Relaxed crystal structures

Ba2Mg(BO3)2 (R-3m), relaxed in r2SCAN+rVV10:
{"group": "R-3m", "cell": {"a": 5.341, "c": 16.376}, "sites": [["Ba", "6c", 0, 0, 0.2237], ["Mg", "3a", 0, 0, 0], ["B", "6c", 0, 0, 0.4105], ["O", "18h", 0.1498, 0.8502, 0.5905]]}

Ag2Hf(BO3)2 (C2/m), relaxed in r2SCAN+rVV10:
{"group": "C2/m", "cell": {"a": 9.03, "b": 5.229, "c": 6.004, "beta": 115.26}, "sites": [["Ag", "4i", 0.7808, 0, 0.3617], ["Hf", "2a", 0, 0, 0], ["B", "4i", 0.3842, 0, 0.2232], ["O", "4i", 0.243, 0, 0.261], ["O", "8j", 0.4517, 0.2281, 0.2069]]}

Pb2Cu(BO3)2 (C2/m), relaxed in r2SCAN+rVV10:
{"group": "C2/m", "cell": {"a": 10.283, "b": 5.023, "c": 5.999, "beta": 119.11}, "sites": [["Pb", "4i", 0.1965, 0, 0.7089], ["Cu", "2a", 0, 0, 0], ["B", "4i", 0.5036, 0, 0.2371], ["O", "4i", 0.3593, 0, 0.1815], ["O", "8j", 0.5847, 0.232, 0.2634]]}

Pb2Zn(BO3)2 (C2), no spin, relaxed in r2SCAN+rVV10:
{"group": "C2", "cell": {"a": 8.918, "b": 5.358, "c": 6.378, "beta": 122.54}, "sites": [["Pb", "4c", 0.2629, 0.652, 0.3303], ["Zn", "2a", 0, 0.133, 0], ["B", "4c", 0.398, 0.1076, 0.2309], ["O", "4c", 0.261, 0.106, 0.2745], ["O", "4c", 0.9623, 0.8246, 0.1964], ["O", "4c", 0.47, 0.8793, 0.2271]]}

Pb2Be(BO3)2 (C2), relaxed in r2SCAN+rVV10:
{"group": "C2", "cell": {"a": 6.41, "b": 6.65, "c": 7.017, "beta": 88.16}, "sites": [["Pb", "4c", 0.2467, 0.611, 0.311], ["Be", "2a", 0, -0.1035, 0], ["B", "4c", 0.331, 0.0755, 0.1702], ["O", "4c", 0.196, 0.0472, 0.0262], ["O", "4c", 0.95, 0.7523, 0.1817], ["O", "4c", 0.3673, 0.9382, 0.309]]}

Ca2Be(BO3)2 (C2), relaxed in r2SCAN+rVV10:
{"group": "C2", "cell": {"a": 6.69, "b": 6.065, "c": 6.396, "beta": 82.95}, "sites": [["Ca", "4c", 0.2031, 0.72, 0.3098], ["Be", "2a", 0, 0.0507, 0], ["B", "4c", 0.3071, 0.2194, 0.2031], ["O", "4c", 0.1847, 0.2033, 0.0498], ["O", "4c", 0.9243, 0.9101, 0.212], ["O", "4c", 0.3347, 0.0643, 0.353]]}

Ba2Be(BO3)2 (C2), no spin, relaxed in r2SCAN+rVV10:
{"group": "C2", "cell": {"a": 6.238, "b": 7.114, "c": 7.217, "beta": 80.1}, "sites": [["Ba", "4c", 0.2518, 0.715, 0.2964], ["Be", "2a", 0, -0.0364, 0], ["B", "4c", 0.2913, 0.1721, 0.2019], ["O", "4c", 0.176, 0.1083, 0.0692], ["O", "4c", 0.8916, 0.8467, 0.1816], ["O", "4c", 0.315, 0.0706, 0.3589]]}
